Relaxed structures: P4/mmm MnGa(001) on Pm-3m RuAl(100)

5 cells of MnGa(001) on 4 of RuAl(100), with [2-10] along [010]; the film is strained by −3.7% and −3.7% in the plane and +4.0% along its normal. The learned potential PET-MAD placed the film on the substrate, for up to three pairs of terminations. DFT then relaxed up to 6 Å on each side of the interface, with the rest of the substrate held and the rest of the film rigid, and the same atoms of each slab alone.

The interface (16 Al, 20 Ga, 20 Mn and 16 Ru atoms), relaxed in r2SCAN+rVV10:
72
Lattice="5.9573 0 0 0 5.9573 0 0 0 40.32" pbc="T T F"
Al 1.49 1.49 7.433
Al 4.469 1.49 7.433
Al 1.49 4.469 7.433
Al 4.469 4.469 7.433
Ru 0.001 2.977 8.699
Ru 2.979 2.977 8.699
Ru 0.001 5.956 8.699
Ru 2.979 5.956 8.699
Al 1.49 1.489 10.256
Al 4.469 1.489 10.256
Al 1.49 4.468 10.256
Al 4.469 4.468 10.256
Ru 0 0 11.705
Ru 2.979 0 11.705
Ru 0 2.978 11.705
Ru 2.979 2.978 11.705
Al 1.489 1.489 13.217
Al 4.468 1.489 13.178
Al 1.49 4.467 13.178
Al 4.468 4.467 13.183
Ru 2.987 3.004 14.695
Ru 5.932 2.987 14.695
Ru 3.004 5.949 14.694
Ru 5.95 5.931 14.694
Al 4.469 1.488 16.013
Al 1.49 4.469 16.014
Al 1.488 1.489 16.142
Al 4.467 4.468 16.334
Ru 3.231 0.398 17.78
Ru 5.702 2.581 17.78
Ru 2.58 3.231 17.78
Ru 0.395 5.704 17.78
Mn 1.487 1.49 19.507
Mn 5 0.332 19.722
Mn 3.931 2.646 19.723
Mn 0.329 3.933 19.722
Mn 2.643 5.002 19.721
Ga 3.248 0.89 21.629
Ga 5.682 2.089 21.629
Ga 2.085 3.251 21.628
Ga 4.465 4.468 21.607
Ga 0.887 5.685 21.629
Mn 5.06 0.296 23.505
Mn 1.486 1.489 23.536
Mn 3.869 2.682 23.505
Mn 0.293 3.872 23.505
Mn 2.679 5.064 23.505
Ga 3.273 0.894 25.383
Ga 5.656 2.085 25.383
Ga 2.082 3.277 25.383
Ga 4.464 4.468 25.383
Ga 0.89 5.66 25.383
Mn 5.06 0.298 27.277
Mn 1.486 1.489 27.277
Mn 3.869 2.681 27.277
Mn 0.294 3.872 27.277
Mn 2.677 5.064 27.277
Ga 3.273 0.894 29.172
Ga 5.656 2.085 29.172
Ga 2.082 3.277 29.172
Ga 4.464 4.468 29.172
Ga 0.89 5.66 29.172
Mn 5.06 0.298 31.066
Mn 1.486 1.489 31.066
Mn 3.869 2.681 31.066
Mn 0.294 3.872 31.066
Mn 2.677 5.064 31.066
Ga 3.273 0.894 32.961
Ga 5.656 2.085 32.961
Ga 2.082 3.277 32.961
Ga 4.464 4.468 32.961
Ga 0.89 5.66 32.961

The strained slab of P4/mmm MnGa(001) alone (20 Ga and 20 Mn atoms), relaxed in r2SCAN+rVV10:
40
Lattice="5.9573 0 0 0 5.9573 0 0 0 26.88" pbc="T T F"
Mn 5.054 0.298 6.797
Mn 1.48 1.49 6.797
Mn 3.862 2.681 6.797
Mn 0.288 3.873 6.797
Mn 2.671 5.064 6.797
Ga 3.267 0.894 8.739
Ga 5.649 2.086 8.739
Ga 2.075 3.277 8.739
Ga 4.458 4.468 8.739
Ga 0.884 5.66 8.739
Mn 5.054 0.298 10.614
Mn 1.479 1.49 10.614
Mn 3.862 2.681 10.614
Mn 0.288 3.873 10.614
Mn 2.671 5.064 10.614
Ga 3.267 0.894 12.493
Ga 5.649 2.085 12.493
Ga 2.075 3.277 12.493
Ga 4.458 4.468 12.493
Ga 0.884 5.66 12.493
Mn 5.054 0.298 14.387
Mn 1.479 1.49 14.387
Mn 3.862 2.681 14.387
Mn 0.288 3.873 14.387
Mn 2.671 5.064 14.387
Ga 3.267 0.894 16.282
Ga 5.649 2.085 16.282
Ga 2.075 3.277 16.282
Ga 4.458 4.468 16.282
Ga 0.884 5.66 16.282
Mn 5.054 0.298 18.176
Mn 1.479 1.49 18.176
Mn 3.862 2.681 18.176
Mn 0.288 3.873 18.176
Mn 2.671 5.064 18.176
Ga 3.267 0.894 20.071
Ga 5.649 2.085 20.071
Ga 2.075 3.277 20.071
Ga 4.458 4.468 20.071
Ga 0.884 5.66 20.071
